Relaxed surfaces of Al4C3 (R-3m)

Miller indices refer to the conventional cell with roughly a = 3.3 Å, c = 24.9 Å. A slab's termination, or an adsorbate's site, needn't be the most stable one. Unless it was free, the lattice is the bulk crystal's, which may come from another functional.

A (0001) slab (8 Al and 6 C atoms), relaxed in r2SCAN+rVV10:
14
Lattice="3.3339 0 0 -1.667 2.8873 0 0 0 28.7151" pbc="T T F"
Al 0 0 7.05
C 1.667 0.962 7.272
Al 1.667 0.962 9.209
C 0 0 10.208
Al 0 1.925 11.198
C 0 1.925 13.111
Al 0 0 13.446
Al 0 1.925 15.269
C 0 0 15.605
Al 0 0 17.517
C 0 1.925 18.507
Al 1.667 0.962 19.507
C 1.667 0.962 21.444
Al 0 1.925 21.665
